Relaxed structures from a DFT study of one Ar atom on free-standing monolayer h-BN with a single B vacancy

They can include metastable forms, forms that only their symmetry keeps from distorting, and reference structures, such as a clean host or a free molecule. Many lattices were held, and may come from another functional. Learned potentials proposed many of the starting structures, and made any amorphous part.

A sheet (1 Ar, 35 B and 36 N atoms, net moment 1 μB), relaxed in r2SCAN+rVV10:
72
Lattice="14.9898 0 0 -7.4949 12.9816 0 0 0 14" pbc="T T F"
N 6.132 12.194 5.268
B 12.495 0.033 5.5
N 4.983 10.103 5.546
B 3.742 10.835 5.547
B 6.247 10.813 5.503
N 3.743 12.278 5.522
B 7.495 0.025 5.635
B 9.993 0.024 5.578
N 7.501 1.467 5.645
N 9.998 1.465 5.618
N 12.496 1.461 5.641
B 4.993 8.667 5.625
N 2.493 10.119 5.604
N 7.484 10.103 5.636
B 1.245 10.841 5.622
N 1.248 12.284 5.605
B 4.998 0.031 5.668
B 2.497 0.06 5.683
N 2.518 1.487 5.709
N 5.005 1.472 5.67
B 3.764 2.201 5.699
B 6.254 2.191 5.669
B 8.75 2.187 5.653
B 11.247 2.184 5.664
N 3.757 3.64 5.725
N 6.253 3.632 5.692
N 8.75 3.629 5.694
N 11.247 3.626 5.731
B 9.998 4.349 5.724
B 5.005 4.355 5.709
B 7.502 4.35 5.702
N 2.501 5.801 5.739
N 5 5.795 5.707
N 7.499 5.791 5.715
N 9.996 5.792 5.743
B 1.249 6.519 5.74
B 3.749 6.516 5.704
B 6.249 6.51 5.698
B 8.747 6.511 5.728
N 6.243 7.949 5.666
N -3.75 7.96 5.738
N -1.252 7.961 5.733
N 1.246 7.96 5.701
N 3.743 7.955 5.663
N 8.743 7.953 5.721
B -5.002 8.679 5.719
B -2.502 8.682 5.724
B -0.003 8.681 5.7
B 2.495 8.678 5.655
B 7.491 8.666 5.679
N -5.001 10.124 5.697
N -2.503 10.125 5.699
N -0.004 10.123 5.663
B -3.754 10.847 5.691
B -1.253 10.844 5.672
B 8.712 10.833 5.665
N -6.155 12.237 5.664
N -3.748 12.289 5.678
N -1.251 12.287 5.656
B 1.281 2.2 5.804
B 13.733 2.174 5.773
N -1.245 3.634 5.793
N 1.26 3.651 5.798
B -2.497 4.351 5.767
B 0.004 4.357 5.797
B 2.51 4.362 5.757
N -2.497 5.795 5.768
N 0 5.799 5.772
B -3.747 6.516 5.751
B -1.25 6.519 5.76
N 0.022 1.599 5.96
Ar 5.658 12.031 8.732

A sheet (1 Ar, 35 B and 36 N atoms, net moment 1 μB), relaxed in r2SCAN+rVV10:
72
Lattice="14.9898 0 0 -7.4949 12.9816 0 0 0 14" pbc="T T F"
N 6.147 12.176 5.256
B 12.51 0.014 5.497
N 4.999 10.083 5.537
B 3.757 10.816 5.538
B 6.262 10.793 5.494
N 3.758 12.259 5.517
B 7.51 0.005 5.633
B 10.008 0.004 5.575
N 7.515 1.447 5.647
N 10.013 1.445 5.619
N 12.511 1.441 5.646
N 3.758 7.934 5.65
B 5.008 8.647 5.613
B 2.51 8.657 5.643
N 2.508 10.098 5.593
N 7.499 10.082 5.625
B 1.26 10.821 5.614
N 1.263 12.264 5.601
B 2.511 0.039 5.687
B 5.012 0.011 5.67
N 2.532 1.467 5.707
N 5.02 1.452 5.671
B 3.778 2.18 5.698
B 6.269 2.17 5.671
B 8.765 2.167 5.655
B 11.262 2.164 5.667
N 3.772 3.619 5.722
N 6.267 3.611 5.692
N 8.765 3.608 5.698
N 11.262 3.606 5.735
B 2.524 4.342 5.749
B 5.02 4.335 5.706
B 7.516 4.33 5.703
B 10.013 4.328 5.727
N 2.515 5.781 5.729
N 5.014 5.774 5.7
N 7.513 5.771 5.713
N 10.011 5.771 5.745
B 1.264 6.499 5.731
B 3.764 6.495 5.694
B 6.263 6.49 5.69
B 8.762 6.491 5.726
N -3.735 7.94 5.739
N -1.237 7.941 5.731
N 1.261 7.94 5.691
N 6.258 7.929 5.654
N 8.758 7.932 5.716
B 7.506 8.645 5.669
B -4.987 8.658 5.718
B -2.487 8.662 5.724
B 0.012 8.661 5.693
N -4.987 10.103 5.698
N -2.489 10.105 5.699
N 0.011 10.102 5.657
B -3.739 10.827 5.694
B -1.238 10.824 5.67
B 8.727 10.812 5.664
N -6.14 12.216 5.683
N -3.733 12.269 5.682
N -1.236 12.266 5.654
B -1.242 2.155 5.779
B 1.296 2.18 5.804
N -1.23 3.614 5.793
N 1.275 3.631 5.792
B -2.482 4.331 5.769
B 0.019 4.337 5.793
N -2.482 5.775 5.769
N 0.015 5.779 5.768
B -3.733 6.496 5.752
B -1.235 6.498 5.758
N 0.037 1.581 5.967
Ar 5.748 12.309 8.744

A sheet (1 Ar, 35 B and 36 N atoms, net moment 1 μB), relaxed in r2SCAN+rVV10:
72
Lattice="14.9898 0 0 -7.4949 12.9816 0 0 0 14" pbc="T T F"
Ar 0.177 1.123 5.293
N 6.146 12.167 8.011
B 12.504 0.008 8.192
N 7.502 1.436 8.228
N 10.003 1.435 8.234
B 6.253 2.158 8.242
B 8.752 2.155 8.243
N 3.746 7.923 8.235
N 6.246 7.914 8.245
B 2.498 8.648 8.235
B 4.996 8.634 8.215
N 2.497 10.089 8.204
N 4.988 10.071 8.175
B 1.249 10.812 8.218
B 3.748 10.806 8.175
B 6.254 10.777 8.166
N 3.751 12.249 8.176
N -1.25 12.256 8.245
N 1.253 12.254 8.208
B 0.003 12.976 8.225
B 2.504 12.975 8.202
B 2.491 0.028 8.319
B 4.996 0 8.262
N 5.003 1.44 8.252
N 12.503 1.436 8.318
N 2.512 1.456 8.335
B 3.76 2.168 8.29
B 11.251 2.156 8.298
N 3.757 3.607 8.299
N 6.253 3.599 8.252
N 8.752 3.596 8.272
N 11.249 3.597 8.345
B 2.51 4.332 8.34
B 5.005 4.322 8.269
B 7.503 4.317 8.266
B 10 4.317 8.314
N 2.502 5.77 8.305
N 5.001 5.761 8.261
N 7.501 5.757 8.278
N 9.999 5.759 8.326
B -3.745 6.485 8.341
B 1.252 6.49 8.316
B 3.751 6.484 8.266
B 6.25 6.476 8.26
B 8.749 6.477 8.304
N -3.747 7.929 8.329
N -1.25 7.932 8.317
N 1.249 7.93 8.275
N 8.747 7.917 8.308
B 7.495 8.628 8.273
B 9.99 8.645 8.317
B -2.499 8.652 8.314
B -0.001 8.652 8.281
N -4.998 10.09 8.312
N -2.501 10.095 8.291
N -0.002 10.093 8.25
N 7.49 10.063 8.261
B -3.753 10.816 8.299
B -1.251 10.814 8.262
B 8.715 10.796 8.301
N -6.16 12.201 8.339
N -3.751 12.258 8.29
N -1.243 3.609 8.434
N 1.262 3.623 8.416
B -2.495 4.323 8.384
B 0.006 4.331 8.415
N -2.495 5.766 8.364
N 0.003 5.771 8.363
B -1.247 6.49 8.351
B 1.278 2.174 8.467
B 13.738 2.152 8.463
N 0.024 1.585 8.707
